Crystal record: Cs2MgMnF6 (P4/mmm)

Cs2MgMnF6 was built from Rb2MgMnF6 (P4/mmm; itself a constructed crystal) by replacing Rb by Cs.

The geometry is from r2SCAN (VASP, 520 eV cutoff) under symmetry constraints. Single-point runs followed with the hybrid HSE06 (Quantum ESPRESSO) and PBEsol+SOC (VASP). Values from PBEsol (VASP) follow a separate relaxation.

Computing times, on virtual CPUs of a shared Intel Xeon server
Method | k-points | One run
r2SCAN (VASP) | 4×4×6 | not given
PBEsol (VASP) | 4×4×6 | not given
PBEsol+SOC (VASP) | 4×4×6 | not given
rSCAN (VASP) | 4×4×6 | not given
HSE06 (Quantum ESPRESSO) | 2×2×3 | 4.5 min on 16 CPUs
RS-DDH (VASP) | 2×2×3 | not given
PBEsol+DMFT (w2dynamics) | 8×6×6 | not given
One run is the wall time to compute the 10-atom cell from scratch, at fixed geometry with those k-points, plus any analysis of its bands, orbitals and charges, which differs between methods. One run of RS-DDH (VASP) leaves out the run for its permittivity. DMFT's k-points and times are for primitive cells, which can have fewer atoms, and one run covers its bands and all the iterations of its loop.

The HSE06 k-mesh misses a band edge, which was reached by a step of 0.27 eV along the r2SCAN bands. The formation energy's elemental references include antiferromagnetic fcc Mn. The spins were started parallel, and another order may lie lower.

Tetragonal, P4/mmm (No. 123), with a = 6.008 Å, c = 4.260 Å
F 1b (0, 0, 1/2), 1d (1/2, 1/2, 1/2), 4j (0.241, 0.241, 0)
Mg 1a (0, 0, 0)
Mn 1c (1/2, 1/2, 0)
Cs 2e (0, 1/2, 1/2)

Mg has 6 F at 2.05 to 2.13 Å; Mn has 6 F at 2.13 to 2.20 Å.

Property | Method and value
Band gap (eV) | r2SCAN gives 3.73, HSE06 gives 5.68, PBEsol gives 2.22, PBEsol+SOC gives 2.26
Formation energy (eV/atom) | r2SCAN gives −3.246, PBEsol gives −2.878
Spin moment per atom (μB) | r2SCAN gives 0.50, HSE06 gives 0.50, PBEsol gives 0.50, PBEsol+SOC gives 0.50
Volume per atom (Å³) | r2SCAN gives 15.38, PBEsol gives 15.19
Bulk modulus (GPa) | r2SCAN gives 72, PBEsol gives 71
Shear modulus (GPa) | r2SCAN gives 38, PBEsol gives 36

In r2SCAN the valence edge is mainly Mn d and F p; the conduction edge is mainly Mn d. The hybrid RS-DDH in the program VASP disagrees on the band gap, giving 7.78 eV. Dynamical mean-field theory (PBEsol+DMFT in w2dynamics; U = 6.8 eV and J = 0.76 eV on Mn d; a static U of 12 eV on F p) describes the paramagnet at 600 K. Such results depend on U and J, and a gap is typically 0.6 eV off. The paramagnet is an insulator, whose states are 85% Mn d just below the gap and 94% just above. It has a gap of about 7.4 eV and unscreened d moments of up to 4.9 μB.

At 0 K, PBEsol finds no imaginary vibration at the zone centre.